Relaxed structures: Cd0.0625Mg0.9375S/GaAs on GaAs(110)

Each layer is strained to the substrate's lattice, and an alloy is one quasirandom cell.

A superlattice of the two layers (As32Cd2Ga32Mg30S32), relaxed in r2SCAN:
128
Lattice="7.9917 0 0 0 11.302 0 0 0 32.0263" pbc="T T T"
S 1.999 4.113 0.996
S 5.992 4.113 0.996
Mg 0 5.541 1.037
Mg 3.996 5.545 1.034
S 2.042 9.721 0.994
S 5.95 9.721 0.994
Mg 3.996 11.19 1.042
Cd 0 11.267 0.951
Mg 2.006 2.678 3.01
Mg 5.985 2.678 3.01
Mg 1.998 8.31 3.006
Mg 5.994 8.31 3.006
S 0 1.319 3.116
S 3.996 1.266 3.058
S 0 6.911 3.058
S 3.996 6.911 3.055
S 2.005 4.1 5.004
S 5.987 4.1 5.004
Mg 0 5.497 5.044
Mg 3.996 5.504 5.04
S 1.999 9.733 5.004
S 5.992 9.733 5.004
Mg 0 11.141 5.036
Mg 3.996 11.148 5.043
S 0 1.314 6.978
S 3.996 1.266 7.037
Mg 2.01 2.694 7.005
Mg 5.982 2.694 7.005
S 0 6.912 7.037
S 3.996 6.901 7.035
Mg 2.003 8.314 6.999
Mg 5.988 8.314 6.999
S 1.998 4.09 9.015
S 5.993 4.09 9.015
Mg 0 5.503 9.039
Mg 3.996 5.503 9.042
S 2.062 9.684 9.015
S 5.93 9.684 9.015
Mg 3.996 11.164 9.038
Cd 0 11.16 9.054
S 3.996 1.264 11.045
Mg 2.01 2.691 11.017
Mg 5.981 2.691 11.017
S 0 6.904 11.048
Mg 2.004 8.304 11.02
Mg 5.987 8.304 11.02
S 0 1.317 11.132
S 3.996 6.89 11.06
S 2.001 4.098 13.006
S 5.991 4.098 13.006
S 1.998 9.74 12.991
S 5.993 9.74 12.991
Mg 3.996 11.142 13.043
Mg 0 5.492 13.052
Mg 3.996 5.493 13.067
Mg 0 11.136 13.073
S 3.996 1.283 15.045
Mg 1.998 2.71 15.012
Mg 5.993 2.71 15.012
S 0 6.942 15.049
Mg 1.997 8.368 15.011
Mg 5.995 8.368 15.011
S 0 1.286 15.063
S 3.996 6.947 15.057
As 1.999 4.338 17.012
As 5.993 4.338 17.012
As 1.997 9.989 17.016
As 5.994 9.99 17.016
Ga 0 0.063 17.12
Ga 3.996 0.063 17.111
Ga 0 5.714 17.11
Ga 3.996 5.715 17.113
As 0 1.583 19.029
As 3.996 1.581 19.026
Ga 1.998 3.002 19.043
Ga 5.993 3.002 19.043
As 0 7.231 19.026
As 3.996 7.231 19.027
Ga 1.998 8.65 19.044
Ga 5.994 8.65 19.043
Ga 0 0.154 21.023
Ga 3.996 0.154 21.025
As 1.998 4.394 21.05
As 5.993 4.394 21.05
Ga 0 5.806 21.026
Ga 3.996 5.806 21.025
As 1.998 10.044 21.05
As 5.994 10.044 21.05
As 0 1.571 23.017
As 3.996 1.569 23.024
Ga 1.998 2.98 23.043
Ga 5.993 2.98 23.043
As 0 7.219 23.026
As 3.996 7.219 23.021
Ga 1.998 8.629 23.044
Ga 5.994 8.629 23.044
Ga 0 0.153 25.005
Ga 3.996 0.153 25.018
As 1.998 4.394 25.039
As 5.994 4.394 25.039
Ga 0 5.805 25.021
Ga 3.996 5.805 25.014
As 1.998 10.045 25.038
As 5.994 10.045 25.038
As 0 1.566 26.998
As 3.996 1.568 27.014
Ga 1.997 2.979 27.037
Ga 5.994 2.979 27.037
As 0 7.222 27.015
As 3.996 7.227 27.003
Ga 1.997 8.636 27.04
Ga 5.995 8.636 27.04
Ga 0 0.161 28.991
Ga 3.996 0.179 29.021
As 2.001 4.417 29.026
As 5.991 4.417 29.026
Ga 0 5.833 29.024
Ga 3.996 5.834 29.002
As 2.002 10.056 29.044
As 5.99 10.056 29.044
Ga 2.023 2.917 30.95
Ga 5.969 2.917 30.95
As 0 1.575 30.968
As 3.996 7.148 31.039
Ga 2.004 8.531 30.957
Ga 5.988 8.531 30.957
As 3.996 1.511 31.057
As 0 7.163 31.057
